Relaxed structures: Pbam Ti9Se2(010) on P63mc AlN(10-10)

4 cells of Ti9Se2(010) on 6 of AlN(10-10), with [10-2] along [1-210]; the film is strained by +2.6% and −4.3% in the plane and +1.4% along its normal. The learned potential PET-MAD placed the film on the substrate, for up to three pairs of terminations. DFT then relaxed up to 6 Å on each side of the interface, with the rest of the substrate held and the rest of the film rigid, and the same atoms of each slab alone.

The interface (84 Al, 84 N, 16 Se and 72 Ti atoms), relaxed in r2SCAN+rVV10:
256
Lattice="9.3047 0 0 0 9.9436 0 0 0 46.08" pbc="T T F"
N 3.1 3.088 6.584
N 6.202 3.088 6.584
N 9.303 3.088 6.584
N 3.1 8.06 6.584
N 6.202 8.06 6.584
N 9.303 8.06 6.584
Al 3.099 4.838 6.781
Al 6.2 4.838 6.781
Al 9.302 4.838 6.781
Al 3.099 9.81 6.781
Al 6.2 9.81 6.781
Al 9.302 9.81 6.781
N 1.548 0.605 7.414
N 4.65 0.605 7.414
N 7.751 0.605 7.414
Al 1.55 2.504 7.351
Al 4.652 2.504 7.351
Al 7.753 2.504 7.351
N 1.548 5.576 7.414
N 4.65 5.576 7.414
N 7.751 5.576 7.414
Al 1.55 7.476 7.351
Al 4.652 7.476 7.351
Al 7.753 7.476 7.351
N 1.55 3.065 9.224
N 4.651 3.065 9.224
N 7.753 3.065 9.224
N 1.55 8.037 9.224
N 4.651 8.037 9.224
N 7.753 8.037 9.224
Al 1.55 4.949 9.26
Al 4.651 4.949 9.26
Al 7.753 4.949 9.26
Al 1.55 9.921 9.26
Al 4.651 9.921 9.26
Al 7.753 9.921 9.26
N 3.1 0.586 10.11
N 6.202 0.586 10.11
N 9.303 0.586 10.11
Al 3.1 2.49 10.106
Al 6.202 2.49 10.106
Al 9.304 2.49 10.106
N 3.1 5.558 10.11
N 6.202 5.558 10.11
N 9.303 5.558 10.11
Al 3.1 7.461 10.106
Al 6.202 7.461 10.106
Al 9.304 7.461 10.106
N 0 3.066 11.905
N 3.102 3.066 11.905
N 6.203 3.066 11.905
Al 0 4.963 11.905
Al 3.102 4.963 11.905
Al 6.203 4.963 11.905
N 0 8.038 11.905
N 3.102 8.038 11.905
N 6.203 8.038 11.905
Al 0 9.935 11.905
Al 3.102 9.935 11.905
Al 6.203 9.935 11.905
N 1.551 0.58 12.8
N 4.652 0.58 12.8
N 7.754 0.58 12.8
Al 1.551 2.478 12.8
Al 4.652 2.478 12.8
Al 7.754 2.478 12.8
N 1.551 5.552 12.8
N 4.652 5.552 12.8
N 7.754 5.552 12.8
Al 1.551 7.449 12.8
Al 4.652 7.449 12.8
Al 7.754 7.449 12.8
N 1.551 3.066 14.591
N 4.652 3.066 14.591
N 7.754 3.066 14.591
Al 1.551 4.963 14.591
Al 4.652 4.963 14.591
Al 7.754 4.963 14.591
N 1.551 8.038 14.591
N 4.652 8.038 14.591
N 7.754 8.038 14.591
Al 1.551 9.935 14.591
Al 4.652 9.935 14.591
Al 7.754 9.935 14.591
N 0 0.58 15.486
N 3.102 0.58 15.486
N 6.203 0.58 15.486
Al 0 2.478 15.486
Al 3.102 2.478 15.486
Al 6.203 2.478 15.486
N 0 5.552 15.486
N 3.102 5.552 15.486
N 6.203 5.552 15.486
Al 0 7.449 15.486
Al 3.102 7.449 15.486
Al 6.203 7.449 15.486
N 0 3.066 17.277
N 3.102 3.066 17.277
N 6.203 3.066 17.277
Al 0 4.963 17.277
Al 3.102 4.963 17.277
Al 6.203 4.963 17.277
N 0 8.038 17.277
N 3.102 8.038 17.277
N 6.203 8.038 17.277
Al 0 9.935 17.277
Al 3.102 9.935 17.277
Al 6.203 9.935 17.277
N 1.551 0.58 18.172
N 4.652 0.58 18.172
N 7.754 0.58 18.172
Al 1.551 2.478 18.172
Al 4.652 2.478 18.172
Al 7.754 2.478 18.172
N 1.551 5.552 18.172
N 4.652 5.552 18.172
N 7.754 5.552 18.172
Al 1.551 7.449 18.172
Al 4.652 7.449 18.172
Al 7.754 7.449 18.172
N 7.751 3.08 19.946
N 1.54 3.077 19.961
N 4.647 3.058 19.952
Al 1.543 4.975 19.979
Al 4.637 4.96 19.978
Al 7.753 4.976 19.966
N 1.551 8.041 19.98
N 4.639 8.029 19.958
N 7.768 8.041 19.985
Al 1.577 9.938 19.955
Al 4.652 9.924 19.972
Al 7.746 9.941 19.964
N 0.023 0.63 20.777
Al 6.209 2.449 20.821
Al 3.096 2.458 20.828
N 6.204 5.558 20.84
Al 6.189 7.446 20.835
N 3.113 0.554 20.901
N 6.192 0.557 20.872
Al 9.283 2.525 20.859
N 3.081 5.55 20.884
N 9.296 5.562 20.902
Al 3.098 7.437 20.873
Al 0.018 7.456 20.888
Al 0.019 0.117 22.528
N 3.062 3.04 22.59
N 6.235 3.029 22.57
Al 6.216 4.898 22.619
N 6.133 8.043 22.635
Al 6.21 0.011 22.723
N 9.251 3.101 22.701
Al 3.033 4.935 22.706
Al 9.281 5.001 22.739
N 3.144 8.007 22.691
N 0.038 8.154 22.719
Al 3.153 9.906 22.737
N 7.826 0.574 23.446
Al 1.522 2.482 23.429
Al 7.724 7.522 23.406
Al 4.665 2.492 23.473
N 4.664 5.357 23.464
N 7.705 5.677 23.533
Al 4.654 7.221 23.46
N 1.558 0.601 23.58
N 1.486 5.604 23.629
Al 1.604 7.458 23.644
N 4.66 0.608 23.692
Al 7.676 2.443 23.651
Ti 0.068 9.256 25.006
Ti 4.89 4.173 25.488
Ti 7.443 5.652 25.535
Ti 2.342 0.897 25.598
Se 2.402 3.598 25.66
Se 6.941 8.681 25.662
Ti 5.16 0.923 25.77
Ti 0.783 5.743 25.813
Se 4.316 6.735 25.905
Se 9.118 1.607 25.952
Ti 2.273 8.237 26.549
Ti 7.249 3.23 26.657
Ti 7.411 0.532 27.483
Ti 2.786 5.5 27.505
Ti 8.484 7.719 27.543
Ti 0.813 3.164 27.608
Ti 5.432 8.141 27.608
Ti 3.641 2.641 27.738
Ti 5.68 5.25 27.846
Ti 0.945 0.178 27.91
Ti 3.553 0 28.429
Ti 8.275 5.024 28.521
Ti 5.904 2.679 28.925
Ti 1.287 7.559 29.008
Ti 8.376 2.39 29.579
Ti 3.777 7.404 29.624
Ti 1.28 4.835 29.746
Ti 5.884 9.845 29.729
Ti 1.826 2.004 29.919
Ti 4.029 4.494 29.906
Ti 6.517 6.997 29.886
Ti 8.647 9.432 29.873
Ti 4.301 1.802 30.92
Ti 6.627 4.288 30.92
Ti 8.953 6.774 30.92
Ti 1.975 9.26 30.92
Se 0.173 1.204 31.797
Se 2.499 3.69 31.797
Se 4.825 6.176 31.797
Se 7.151 8.662 31.797
Ti 6.926 1.428 32.002
Ti 9.252 3.914 32.002
Ti 2.273 6.4 32.002
Ti 4.599 8.886 32.002
Ti 2.274 1.421 33.247
Ti 4.6 3.906 33.247
Ti 6.926 6.392 33.247
Ti 9.252 8.878 33.247
Se 4.825 1.205 33.454
Se 7.152 3.691 33.454
Se 0.173 6.177 33.454
Se 2.499 8.663 33.454
Ti 8.953 1.809 34.327
Ti 1.975 4.295 34.327
Ti 4.301 6.78 34.327
Ti 6.627 9.266 34.327
Ti 6.39 2.046 35.283
Ti 8.716 4.532 35.283
Ti 1.738 7.018 35.283
Ti 4.064 9.504 35.283
Ti 3.678 2.401 35.576
Ti 6.004 4.887 35.576
Ti 8.33 7.373 35.576
Ti 1.351 9.859 35.576
Ti 8.22 0.092 36.557
Ti 1.241 2.578 36.557
Ti 3.567 5.064 36.557
Ti 5.893 7.55 36.557
Ti 5.732 0.266 37.374
Ti 8.059 2.752 37.374
Ti 1.08 5.238 37.374
Ti 3.406 7.724 37.374
Ti 2.996 0.625 37.681
Ti 5.322 3.111 37.681
Ti 7.648 5.597 37.681
Ti 0.669 8.083 37.681
Ti 0.474 0.924 38.692
Ti 2.8 3.41 38.692
Ti 5.127 5.895 38.692
Ti 7.453 8.381 38.692
Ti 7.139 1.274 39.434
Ti 0.161 3.759 39.434
Ti 2.487 6.245 39.434
Ti 4.813 8.731 39.434
Se 4.559 1.448 39.541
Se 6.885 3.934 39.541
Se 9.211 6.42 39.541
Se 2.233 8.906 39.541

The strained slab of Pbam Ti9Se2(010) alone (16 Se and 72 Ti atoms), relaxed in r2SCAN+rVV10:
88
Lattice="9.3047 0 0 0 9.9436 0 0 0 26.88" pbc="T T F"
Se 9.115 1.474 6.455
Se 2.137 3.96 6.457
Se 4.463 6.442 6.46
Se 6.785 8.932 6.457
Ti 2.38 1.298 6.675
Ti 4.702 3.795 6.68
Ti 7.032 6.269 6.678
Ti 0.047 8.77 6.673
Ti 4.997 0.954 7.409
Ti 7.331 3.45 7.405
Ti 0.35 5.934 7.403
Ti 2.673 8.418 7.403
Ti 7.545 0.671 8.369
Ti 0.563 3.156 8.365
Ti 2.891 5.641 8.373
Ti 5.213 8.125 8.367
Ti 0.986 0.279 8.719
Ti 3.312 2.758 8.718
Ti 5.641 5.247 8.726
Ti 7.964 7.732 8.715
Ti 3.477 0.076 9.507
Ti 5.803 2.567 9.506
Ti 8.137 5.052 9.502
Ti 1.147 7.547 9.512
Ti 8.205 2.44 10.453
Ti 1.237 4.939 10.459
Ti 3.552 7.408 10.456
Ti 5.888 9.911 10.456
Ti 1.63 2.084 10.77
Ti 3.956 4.562 10.773
Ti 6.282 7.057 10.769
Ti 8.609 9.534 10.771
Ti 4.174 1.862 11.743
Ti 6.5 4.348 11.743
Ti 8.827 6.834 11.743
Ti 1.848 9.32 11.743
Se 0.046 1.264 12.62
Se 2.372 3.75 12.62
Se 4.699 6.236 12.62
Se 7.025 8.721 12.62
Ti 6.799 1.487 12.825
Ti 9.125 3.973 12.825
Ti 2.147 6.459 12.825
Ti 4.473 8.945 12.825
Ti 2.147 1.48 14.07
Ti 4.473 3.966 14.07
Ti 6.799 6.452 14.07
Ti 9.126 8.938 14.07
Se 4.699 1.264 14.277
Se 7.025 3.75 14.277
Se 0.047 6.236 14.277
Se 2.373 8.722 14.277
Ti 8.826 1.868 15.15
Ti 1.848 4.354 15.15
Ti 4.174 6.84 15.15
Ti 6.5 9.326 15.15
Ti 6.264 2.106 16.106
Ti 8.59 4.591 16.106
Ti 1.611 7.077 16.106
Ti 3.938 9.563 16.106
Ti 3.551 2.461 16.399
Ti 5.877 4.947 16.399
Ti 8.203 7.432 16.399
Ti 1.225 9.918 16.399
Ti 8.093 0.152 17.38
Ti 1.114 2.638 17.38
Ti 3.441 5.124 17.38
Ti 5.767 7.609 17.38
Ti 5.606 0.325 18.197
Ti 7.932 2.811 18.197
Ti 0.953 5.297 18.197
Ti 3.28 7.783 18.197
Ti 2.869 0.685 18.504
Ti 5.195 3.171 18.504
Ti 7.521 5.657 18.504
Ti 0.543 8.142 18.504
Ti 0.348 0.983 19.515
Ti 2.674 3.469 19.515
Ti 5 5.955 19.515
Ti 7.326 8.441 19.515
Ti 7.013 1.333 20.257
Ti 0.034 3.819 20.257
Ti 2.36 6.305 20.257
Ti 4.686 8.791 20.257
Se 4.432 1.508 20.364
Se 6.758 3.994 20.364
Se 9.085 6.479 20.364
Se 2.106 8.965 20.364
